Relaxed point defects in ScVO4 (I41/amd)

Each is one defect in a periodic cell, named by the atoms that it adds and removes. Nearby atoms may have rearranged, and its site needn't be the most stable one. Unless it was free, the lattice is the bulk crystal's, which may come from another functional.

Ti in place of one V atom (O48Sc12TiV11, charge +3, atomic moments summing to 1.7 μB), relaxed in r2SCAN:
72
Lattice="6.781 -6.781 0 3.3905 -3.3905 9.1745 -3.3905 -10.1715 3.0582" pbc="T T T"
V 3.353 -5.094 0.776
Sc -0.008 -1.916 0.781
O -0.112 -3.914 1.182
O 3.233 -6.425 1.827
O 3.416 -10.534 1.872
O 3.443 -3.846 1.969
Sc 3.367 -8.476 2.304
V -0.09 -5.205 2.324
O 5.721 -5.865 2.489
O 1.208 -8.579 2.643
O 1.272 -1.705 2.667
O 5.449 -8.575 2.76
O -1.581 -8.467 3.337
O 5.351 -12.121 3.381
O -1.357 -11.945 3.389
O 1.211 -11.835 3.417
O 1.193 -5.076 3.486
Sc 3.225 -11.776 3.677
V 6.777 -8.473 3.82
V 0.064 -8.584 3.882
Sc 3.199 -5.05 3.852
O 3.158 -13.849 4.17
O 3.352 -7.14 4.209
O 3.374 -9.769 4.278
O 2.996 -16.494 4.631
O 6.769 -7.1 4.831
Ti 4.721 -14.034 4.976
O 0.145 -9.841 4.986
O 6.795 -9.755 4.961
O 0.011 -7.197 4.963
V 3.406 -8.432 5.342
Sc -0.013 -11.937 5.396
Sc 6.912 -11.763 5.457
O 4.733 -5.06 5.627
O 4.76 -12.212 5.779
O 2.084 -11.778 5.804
O 2.165 -4.978 5.845
O 4.678 -15.057 6.414
O 4.72 -8.436 6.43
O 2.112 -8.445 6.456
V 3.387 -11.882 6.862
Sc 6.779 -8.473 6.896
V 3.526 -4.996 6.893
Sc 0.039 -8.492 6.962
O 6.941 -13.157 7.327
O 0.03 -13.149 7.341
O 6.727 -10.56 7.309
O -0.021 -10.549 7.375
O 3.232 -13.175 7.948
O 3.506 -10.576 7.949
O 3.45 -6.348 7.945
O 3.489 -3.743 8.077
Sc 3.401 -8.448 8.342
V 6.843 -11.861 8.425
Sc 3.48 -15.266 8.454
V 0.044 -11.851 8.465
O 5.511 -15.144 8.799
O 8.049 -8.564 8.843
O 1.344 -8.517 8.829
O 5.444 -8.387 8.858
O 5.482 -18.653 9.519
O 5.506 -11.975 9.477
O 8.13 -11.788 9.549
O 1.318 -11.812 9.644
Sc 3.454 -11.909 9.799
V 6.807 -15.203 9.906
O 3.433 -16.547 10.33
O 3.299 -13.933 10.384
O 3.402 -9.921 10.465
O 6.669 -16.519 10.957
Sc 6.68 -18.538 11.427
V 3.327 -15.264 11.461

Ti in place of one V atom (O48Sc12TiV11, charge +2, atomic moments summing to 0.9 μB), loosely relaxed in r2SCAN:
72
Lattice="6.781 -6.781 0 3.3905 -3.3905 9.1745 -3.3905 -10.1715 3.0582" pbc="T T T"
Sc 0.015 -1.906 0.739
V 3.42 -5.082 0.753
O 0.03 -3.904 1.128
O 3.421 -10.524 1.902
O 3.411 -6.379 1.87
O 3.428 -3.8 1.896
Sc 3.349 -8.465 2.324
V -0.047 -5.154 2.321
O 6 -6.06 2.433
O 5.428 -8.639 2.745
O 1.203 -8.488 2.704
O 1.256 -1.639 2.687
O -1.636 -8.561 3.174
O -1.311 -11.86 3.416
O 1.288 -11.827 3.42
O 5.437 -11.808 3.399
O 1.244 -5.149 3.468
V 6.74 -8.457 3.818
Sc 3.242 -5.07 3.794
Sc 3.358 -11.793 3.863
V -0.028 -8.491 3.865
O 3.366 -7.131 4.227
O 3.144 -16.655 4.334
O 3.28 -9.725 4.261
O 3.229 -13.779 4.473
O 6.834 -9.749 4.935
O 6.692 -7.126 4.901
Ti 4.22 -15.069 4.984
O -0.031 -9.766 4.973
O -0.229 -7.183 4.962
Sc -0.024 -11.881 5.35
Sc 6.776 -11.808 5.395
V 3.359 -8.422 5.352
O 4.731 -5.035 5.539
O 4.69 -11.787 5.781
O 2.039 -11.728 5.84
O 2.126 -5.047 5.816
O 4.68 -8.487 6.442
O 2.053 -8.398 6.447
O 4.692 -15.156 6.705
Sc 6.757 -8.455 6.847
V 3.513 -5.038 6.805
V 3.379 -11.825 6.872
Sc 0.001 -8.429 7.035
O -0.021 -13.152 7.267
O 6.802 -13.123 7.315
O 0.002 -10.526 7.323
O 6.797 -10.519 7.314
O 3.515 -6.361 7.906
O 3.487 -3.759 7.948
O 3.36 -13.153 7.961
O 3.436 -10.546 8.024
Sc 3.413 -8.443 8.346
V 0.033 -11.85 8.366
V 6.829 -11.824 8.417
Sc 3.509 -15.235 8.508
O 8.116 -8.476 8.821
O 1.353 -8.455 8.858
O 5.484 -8.486 8.861
O 5.536 -15.255 8.983
O 5.481 -18.599 9.45
O 5.531 -11.852 9.547
O 8.159 -11.854 9.471
O 1.308 -11.84 9.536
Sc 3.464 -11.883 9.795
V 6.872 -15.242 10.024
O 3.395 -16.541 10.387
O 3.349 -13.916 10.388
O 3.27 -9.931 10.54
O 6.838 -16.542 11.137
Sc 6.692 -18.607 11.231
V 3.385 -15.231 11.49

Ti in place of one V atom (O128Sc32TiV31, charge -1), relaxed in r2SCAN:
192
Lattice="-13.562 0 0 0 -13.562 0 -6.781 -6.781 12.2327" pbc="T T T"
O -11.469 -8.473 0.326
O -8.849 -8.481 0.33
O -4.702 -8.478 0.333
O -2.082 -8.469 0.322
O -11.47 -1.707 0.325
O -8.849 -1.701 0.33
O -4.703 -1.699 0.332
O -2.082 -1.706 0.324
Sc -13.557 -8.523 0.741
Sc -13.557 -1.647 0.741
V -10.159 -11.869 0.766
V -3.398 -11.867 0.766
Sc -6.776 -8.484 0.768
V -10.169 -5.088 0.765
V -3.392 -5.086 0.765
Sc -6.776 -1.695 0.768
O -13.563 -13.202 1.088
O -13.563 -10.529 1.088
O -6.78 -13.184 1.199
O -6.78 -10.556 1.201
O -13.561 -6.399 1.2
O -6.78 -6.402 1.199
O -13.561 -3.773 1.203
O -6.78 -3.776 1.201
O -10.173 -13.188 1.85
O -3.38 -13.185 1.851
O -10.173 -10.554 1.858
O -3.382 -10.551 1.856
O -10.166 -6.401 1.857
O -3.391 -6.399 1.857
O -10.166 -3.777 1.859
O -3.391 -3.775 1.859
Ti -13.563 -11.865 2.293
V -6.779 -11.871 2.3
Sc -10.176 -8.482 2.293
Sc -3.388 -8.48 2.293
V -13.559 -5.087 2.287
V -6.778 -5.09 2.293
Sc -10.175 -1.693 2.293
Sc -3.386 -1.692 2.293
O -14.881 -8.482 2.736
O -12.247 -8.482 2.731
O -8.094 -8.474 2.73
O -5.47 -8.474 2.728
O -14.879 -1.691 2.735
O -12.244 -1.689 2.732
O -8.092 -1.7 2.729
O -5.468 -1.699 2.728
O -8.091 -11.871 3.386
O -5.466 -11.871 3.384
O -14.873 -5.089 3.388
O -12.244 -5.088 3.386
O -8.09 -5.09 3.387
O -5.465 -5.089 3.386
O -14.897 -11.869 3.501
O -12.225 -11.87 3.497
V -13.561 -15.27 3.821
V -6.779 -15.261 3.822
Sc -10.218 -11.868 3.846
Sc -3.342 -11.869 3.847
V -13.562 -8.468 3.822
V -6.781 -8.476 3.822
Sc -10.172 -5.089 3.819
Sc -3.383 -5.089 3.82
O -10.162 -13.956 4.264
O -3.397 -13.956 4.263
O -10.163 -9.781 4.262
O -3.399 -9.782 4.263
O -10.171 -7.161 4.257
O -3.391 -7.161 4.257
O -10.169 -3.015 4.254
O -3.389 -3.015 4.255
O -13.56 -13.981 4.94
O -6.779 -13.95 4.917
O -13.56 -9.76 4.938
O -6.779 -9.787 4.916
O -13.56 -7.154 4.916
O -6.779 -7.163 4.916
O -13.558 -3.023 4.914
O -6.777 -3.013 4.914
Sc -13.563 -11.871 5.302
Sc -6.783 -11.868 5.342
V -10.166 -15.268 5.352
V -3.387 -15.268 5.352
V -10.168 -8.471 5.353
V -3.389 -8.472 5.353
Sc -13.562 -5.088 5.35
Sc -6.781 -5.087 5.358
O -8.852 -11.867 5.791
O -4.713 -11.868 5.794
O -15.641 -5.088 5.785
O -11.482 -5.087 5.787
O -8.86 -5.087 5.784
O -4.702 -5.087 5.786
O -15.646 -11.869 5.85
O -11.48 -11.867 5.852
O -8.852 -15.265 6.442
O -4.7 -15.265 6.443
O -8.854 -8.474 6.442
O -4.702 -8.475 6.444
O -15.64 -15.266 6.451
O -11.475 -15.265 6.452
O -15.641 -8.474 6.452
O -11.477 -8.474 6.453
Sc -13.557 -15.259 6.877
Sc -6.777 -15.262 6.877
V -16.974 -11.868 6.901
V -10.151 -11.867 6.902
Sc -13.559 -8.483 6.878
Sc -6.777 -8.478 6.877
V -16.952 -5.087 6.882
V -10.17 -5.087 6.881
O -13.56 -17.338 7.319
O -6.779 -17.338 7.313
O -13.561 -13.193 7.33
O -6.78 -13.18 7.313
O -6.78 -10.559 7.315
O -13.562 -10.548 7.332
O -13.56 -6.403 7.317
O -6.779 -6.4 7.312
O -16.948 -17.337 7.973
O -10.17 -17.336 7.973
O -16.965 -13.184 7.994
O -10.154 -13.184 7.994
O -16.965 -10.553 7.995
O -10.155 -10.552 7.996
O -16.948 -6.401 7.972
O -10.17 -6.4 7.971
Sc -16.953 -15.258 8.41
Sc -10.17 -15.257 8.41
V -13.559 -11.871 8.406
V -6.778 -11.87 8.41
Sc -16.953 -8.479 8.41
Sc -10.17 -8.478 8.41
V -13.557 -5.09 8.41
V -6.776 -5.089 8.413
O -14.874 -15.26 8.849
O -12.248 -15.26 8.846
O -8.096 -15.243 8.826
O -5.464 -15.243 8.824
O -14.875 -8.477 8.849
O -12.248 -8.476 8.847
O -8.096 -8.492 8.826
O -5.465 -8.493 8.824
O -14.871 -18.652 9.503
O -12.244 -18.652 9.502
O -8.097 -18.651 9.489
O -5.454 -18.651 9.488
O -14.871 -11.871 9.508
O -12.246 -11.871 9.506
O -8.088 -11.87 9.507
O -5.467 -11.87 9.505
Sc -16.95 -18.651 9.943
Sc -10.163 -18.65 9.942
V -13.56 -15.258 9.938
V -6.779 -15.236 9.918
Sc -16.947 -11.871 9.942
Sc -10.17 -11.869 9.942
V -13.561 -8.478 9.939
V -6.78 -8.498 9.918
O -16.944 -16.569 10.366
O -10.174 -16.567 10.366
O -16.946 -13.946 10.379
O -10.175 -13.944 10.378
O -16.946 -9.795 10.377
O -10.174 -9.793 10.377
O -16.945 -7.171 10.369
O -10.174 -7.17 10.369
O -13.558 -16.571 11.033
O -6.776 -16.566 10.967
O -13.558 -13.948 11.036
O -6.776 -13.937 11.027
O -13.558 -9.79 11.034
O -6.778 -9.798 11.026
O -13.558 -7.167 11.035
O -6.778 -7.169 10.969
Sc -13.561 -18.649 11.469
Sc -6.778 -18.648 11.517
V -16.94 -15.261 11.467
V -10.175 -15.259 11.467
Sc -13.562 -11.869 11.462
Sc -6.781 -11.867 11.477
V -16.941 -8.482 11.467
V -10.175 -8.48 11.468
O -18.231 -18.648 11.882
O -15.627 -18.649 11.903
O -11.495 -18.648 11.907
O -8.89 -18.645 11.879
O -18.261 -11.868 11.904
O -15.637 -11.869 11.904
O -11.487 -11.868 11.905
O -8.863 -11.867 11.902

Ti in place of one V atom (O128Sc32TiV31, charge +1), relaxed in r2SCAN:
192
Lattice="-13.562 0 0 0 -13.562 0 -6.781 -6.781 12.2327" pbc="T T T"
O -11.854 -12.032 0.207
O -11.506 -8.47 0.316
O -8.896 -8.496 0.311
O -4.737 -8.543 0.33
O -2.119 -8.504 0.346
O -11.526 -1.703 0.312
O -8.91 -1.686 0.318
O -4.767 -1.728 0.309
O -2.146 -1.756 0.36
V -3.443 -11.884 0.742
V -10.189 -5.099 0.745
V -10.228 -11.914 0.827
Sc -13.599 -8.493 0.757
Sc -6.819 -8.49 0.757
V -3.404 -5.114 0.769
Sc -13.625 -1.78 0.77
Sc -6.835 -1.711 0.76
O -14.035 -13.249 1.203
O -6.869 -13.183 1.196
O -6.897 -10.574 1.187
O -13.569 -6.416 1.195
O -6.805 -6.414 1.197
O -13.537 -3.812 1.175
O -6.81 -3.791 1.182
O -13.701 -10.479 1.252
O -3.527 -13.215 1.8
O -10.206 -3.779 1.832
O -10.158 -13.185 1.95
O -10.254 -10.577 1.872
O -3.334 -10.629 1.914
O -10.181 -6.401 1.853
O -3.407 -6.432 1.854
O -3.427 -3.817 1.88
Ti -12.921 -11.857 1.984
V -6.834 -11.874 2.29
Sc -10.187 -8.459 2.293
Sc -3.395 -8.509 2.295
V -13.565 -5.113 2.289
V -6.801 -5.098 2.283
Sc -10.205 -1.733 2.307
Sc -3.414 -1.735 2.281
O -14.464 -12.806 2.538
O -12.251 -8.514 2.744
O -8.106 -8.475 2.713
O -5.485 -8.518 2.724
O -8.125 -1.718 2.729
O -5.502 -1.702 2.715
O -12.31 -1.534 2.68
O -14.893 -8.411 2.753
O -14.915 -1.874 2.755
O -8.138 -11.867 3.365
O -5.516 -11.855 3.414
O -14.879 -5.091 3.372
O -12.256 -5.111 3.389
O -8.108 -5.078 3.38
O -5.49 -5.095 3.382
O -12.233 -11.756 3.648
V -6.803 -15.26 3.818
V -13.598 -15.201 3.819
Sc -3.491 -11.902 3.751
V -13.573 -8.484 3.831
V -6.795 -8.482 3.816
Sc -10.18 -5.091 3.814
Sc -3.404 -5.107 3.793
Sc -10.175 -11.861 3.971
O -3.368 -13.969 4.193
O -3.386 -9.816 4.245
O -10.228 -3.002 4.226
O -10.175 -13.95 4.316
O -10.117 -9.776 4.279
O -10.179 -7.16 4.258
O -3.426 -7.185 4.252
O -3.449 -3.035 4.265
O -6.78 -13.94 4.904
O -13.631 -9.797 4.925
O -6.795 -9.789 4.918
O -13.524 -7.171 4.93
O -6.773 -7.167 4.909
O -13.459 -2.975 4.876
O -6.763 -3.002 4.924
O -13.607 -13.935 4.98
V -3.389 -15.266 5.322
V -3.395 -8.498 5.339
Sc -13.518 -5.071 5.326
Sc -6.754 -5.084 5.325
V -10.172 -15.281 5.37
Sc -13.403 -11.86 5.449
Sc -6.718 -11.863 5.366
V -10.157 -8.464 5.366
O -15.566 -11.88 5.516
O -8.784 -11.869 5.795
O -4.614 -11.894 5.767
O -15.603 -5.089 5.764
O -11.445 -5.09 5.769
O -8.816 -5.083 5.793
O -4.674 -5.106 5.753
O -11.384 -11.885 5.943
O -15.625 -15.315 6.392
O -8.834 -15.297 6.425
O -4.681 -15.222 6.443
O -15.637 -8.448 6.416
O -11.454 -15.236 6.505
O -11.468 -8.508 6.466
O -4.693 -8.506 6.46
O -8.845 -8.441 6.46
V -16.791 -11.875 6.766
V -16.922 -5.092 6.833
Sc -13.552 -15.25 6.865
Sc -6.761 -15.251 6.872
Sc -13.563 -8.474 6.87
Sc -6.77 -8.476 6.881
V -10.137 -5.092 6.871
V -10.034 -11.875 6.968
O -13.525 -17.336 7.279
O -6.689 -17.336 7.324
O -6.729 -13.169 7.306
O -13.527 -10.56 7.318
O -6.726 -10.548 7.308
O -13.521 -6.393 7.321
O -6.704 -6.395 7.326
O -13.529 -13.173 7.352
O -16.942 -17.349 7.95
O -16.793 -13.178 7.875
O -16.813 -10.571 7.869
O -10.156 -17.34 7.957
O -10.053 -10.548 8.028
O -16.932 -6.392 7.953
O -10.158 -6.393 7.981
O -10.047 -13.187 8.054
Sc -10.173 -15.271 8.428
Sc -16.944 -15.24 8.369
V -13.502 -11.857 8.439
V -6.714 -11.86 8.405
Sc -16.961 -8.503 8.385
Sc -10.178 -8.466 8.425
V -13.519 -5.072 8.392
V -6.705 -5.083 8.408
O -14.876 -15.277 8.807
O -8.076 -15.253 8.82
O -5.453 -15.244 8.837
O -14.883 -8.457 8.823
O -12.248 -15.261 8.881
O -12.259 -8.478 8.859
O -5.474 -8.454 8.868
O -8.094 -8.44 8.867
O -8.071 -18.638 9.444
O -14.839 -18.632 9.499
O -12.232 -18.631 9.506
O -14.818 -11.857 9.527
O -12.185 -11.858 9.513
O -8.013 -11.856 9.524
O -5.379 -11.862 9.456
O -5.464 -18.649 9.616
Sc -16.891 -18.661 9.784
Sc -10.167 -18.648 9.899
V -13.585 -15.258 9.936
V -6.774 -15.237 9.921
Sc -16.89 -11.884 9.917
V -13.585 -8.462 9.935
Sc -10.103 -11.875 9.976
V -6.789 -8.441 9.963
O -10.165 -16.568 10.338
O -16.949 -13.981 10.313
O -16.964 -9.78 10.325
O -17.013 -16.629 10.395
O -10.184 -13.946 10.423
O -10.188 -9.794 10.383
O -10.203 -7.164 10.386
O -17.006 -7.139 10.378
O -13.612 -16.569 11.034
O -6.795 -16.548 11.028
O -13.588 -13.944 11.027
O -6.791 -13.928 11.009
O -13.606 -9.78 11.026
O -6.804 -9.778 11.028
O -13.602 -7.147 11.03
O -6.815 -7.155 11.109
Sc -6.948 -18.602 11.363
V -16.985 -15.281 11.445
V -16.997 -8.476 11.446
Sc -13.655 -18.64 11.471
V -10.202 -15.284 11.473
Sc -13.571 -11.862 11.475
Sc -6.787 -11.866 11.467
V -10.22 -8.487 11.473
O -15.825 -18.672 11.831
O -8.973 -18.645 11.79
O -18.27 -11.896 11.878
O -15.659 -11.881 11.879
O -11.498 -11.88 11.924
O -8.868 -11.869 11.901
O -11.582 -18.578 11.968

Ti in place of one V atom (O128Sc32TiV31, atomic moments summing to 0.8 μB), relaxed in r2SCAN:
192
Lattice="-13.562 0 0 0 -13.562 0 -6.781 -6.781 12.2327" pbc="T T T"
O -11.474 -8.481 0.328
O -8.852 -8.486 0.331
O -4.7 -8.483 0.334
O -2.078 -8.478 0.324
O -11.476 -1.703 0.327
O -8.853 -1.7 0.331
O -4.701 -1.697 0.334
O -2.08 -1.702 0.325
Sc -13.558 -8.486 0.728
Sc -13.56 -1.689 0.729
V -10.165 -11.87 0.771
V -3.396 -11.868 0.77
Sc -6.776 -8.483 0.766
V -10.172 -5.089 0.764
V -3.391 -5.087 0.764
Sc -6.778 -1.698 0.767
O -13.564 -13.211 1.095
O -13.564 -10.525 1.094
O -6.781 -13.184 1.198
O -6.781 -10.558 1.2
O -13.561 -6.4 1.2
O -6.78 -6.403 1.199
O -13.562 -3.777 1.202
O -6.78 -3.777 1.201
O -10.178 -13.188 1.855
O -3.378 -13.185 1.856
O -10.178 -10.558 1.865
O -3.379 -10.554 1.86
O -10.169 -6.403 1.856
O -3.388 -6.4 1.857
O -10.169 -3.778 1.859
O -3.389 -3.776 1.858
Ti -13.563 -11.868 2.293
V -6.778 -11.872 2.295
Sc -10.17 -8.477 2.293
Sc -3.395 -8.475 2.293
V -13.559 -5.089 2.291
V -6.778 -5.091 2.293
Sc -10.169 -1.701 2.293
Sc -3.394 -1.699 2.293
O -14.879 -8.487 2.73
O -12.249 -8.489 2.724
O -8.095 -8.478 2.729
O -5.47 -8.478 2.727
O -14.877 -1.689 2.727
O -12.246 -1.687 2.727
O -8.093 -1.698 2.729
O -5.468 -1.697 2.728
O -8.089 -11.872 3.386
O -5.466 -11.872 3.383
O -14.872 -5.09 3.388
O -12.245 -5.09 3.386
O -8.091 -5.09 3.386
O -5.464 -5.09 3.385
O -14.903 -11.87 3.493
O -12.218 -11.871 3.49
V -13.562 -15.266 3.816
V -6.78 -15.26 3.822
V -13.562 -8.473 3.816
V -6.782 -8.478 3.822
Sc -10.17 -5.089 3.82
Sc -3.385 -5.09 3.82
Sc -10.177 -11.868 3.859
Sc -3.379 -11.869 3.858
O -10.168 -13.952 4.261
O -3.391 -13.953 4.26
O -10.169 -9.785 4.26
O -3.392 -9.787 4.26
O -10.174 -7.164 4.255
O -3.388 -7.165 4.254
O -10.172 -3.012 4.253
O -3.386 -3.013 4.253
O -13.56 -13.96 4.922
O -6.779 -13.949 4.917
O -13.559 -9.78 4.92
O -6.779 -9.79 4.915
O -13.56 -7.161 4.91
O -6.78 -7.166 4.914
O -13.559 -3.017 4.909
O -6.778 -3.011 4.913
Sc -13.563 -11.87 5.346
Sc -6.782 -11.869 5.349
V -10.169 -15.265 5.35
V -3.384 -15.266 5.351
V -10.171 -8.473 5.352
V -3.386 -8.475 5.351
Sc -13.563 -5.088 5.351
Sc -6.781 -5.088 5.352
O -15.648 -11.869 5.845
O -11.477 -11.866 5.848
O -8.853 -11.867 5.79
O -4.71 -11.869 5.792
O -15.641 -5.089 5.783
O -11.484 -5.087 5.785
O -8.861 -5.087 5.782
O -4.701 -5.088 5.784
O -15.635 -15.261 6.446
O -11.48 -15.259 6.447
O -8.856 -15.263 6.439
O -4.698 -15.263 6.439
O -15.635 -8.481 6.446
O -11.482 -8.479 6.448
O -8.857 -8.476 6.439
O -4.699 -8.477 6.441
Sc -13.557 -15.26 6.883
Sc -6.777 -15.261 6.874
V -16.972 -11.869 6.904
V -10.151 -11.867 6.905
Sc -13.559 -8.483 6.885
Sc -6.777 -8.481 6.874
V -16.952 -5.088 6.879
V -10.172 -5.087 6.879
O -13.561 -17.339 7.316
O -6.779 -17.339 7.31
O -13.56 -13.188 7.327
O -6.78 -13.181 7.313
O -13.562 -10.554 7.33
O -6.78 -10.559 7.314
O -13.56 -6.402 7.314
O -6.779 -6.401 7.308
O -16.948 -17.338 7.972
O -10.171 -17.336 7.972
O -16.963 -13.184 7.995
O -10.156 -13.183 7.995
O -16.963 -10.554 7.996
O -10.157 -10.553 7.997
O -16.948 -6.402 7.971
O -10.171 -6.4 7.971
Sc -16.953 -15.259 8.409
Sc -10.17 -15.257 8.409
V -13.559 -11.872 8.414
V -6.778 -11.871 8.409
Sc -16.953 -8.479 8.41
Sc -10.172 -8.477 8.41
V -13.558 -5.09 8.41
V -6.777 -5.089 8.405
O -14.875 -15.261 8.848
O -12.248 -15.261 8.846
O -8.095 -15.246 8.825
O -5.465 -15.246 8.822
O -14.875 -8.476 8.849
O -12.249 -8.476 8.847
O -8.096 -8.491 8.824
O -5.466 -8.491 8.823
O -14.871 -18.653 9.504
O -12.245 -18.652 9.504
O -8.094 -18.651 9.491
O -5.459 -18.652 9.491
O -14.871 -11.872 9.511
O -12.246 -11.871 9.509
O -8.088 -11.87 9.506
O -5.466 -11.87 9.504
Sc -16.95 -18.653 9.936
Sc -10.165 -18.651 9.935
V -13.561 -15.26 9.94
V -6.78 -15.239 9.915
Sc -16.949 -11.871 9.945
Sc -10.167 -11.87 9.945
V -13.562 -8.478 9.941
V -6.781 -8.498 9.914
O -16.951 -16.576 10.371
O -10.169 -16.573 10.37
O -16.948 -13.95 10.381
O -10.173 -13.949 10.38
O -16.949 -9.792 10.378
O -10.173 -9.791 10.379
O -16.953 -7.166 10.375
O -10.17 -7.166 10.373
O -13.558 -16.572 11.033
O -6.776 -16.565 10.972
O -13.559 -13.95 11.037
O -6.777 -13.94 11.028
O -13.559 -9.79 11.035
O -6.779 -9.797 11.028
O -13.56 -7.167 11.036
O -6.779 -7.173 10.973
Sc -13.563 -18.65 11.468
Sc -6.782 -18.65 11.473
V -16.943 -15.265 11.468
V -10.173 -15.263 11.468
Sc -13.563 -11.869 11.466
Sc -6.782 -11.868 11.47
V -16.944 -8.48 11.469
V -10.174 -8.478 11.468
O -18.255 -18.648 11.901
O -15.635 -18.649 11.908
O -11.491 -18.649 11.911
O -8.873 -18.647 11.894
O -18.264 -11.87 11.904
O -15.64 -11.87 11.904
O -11.485 -11.869 11.906
O -8.861 -11.869 11.902
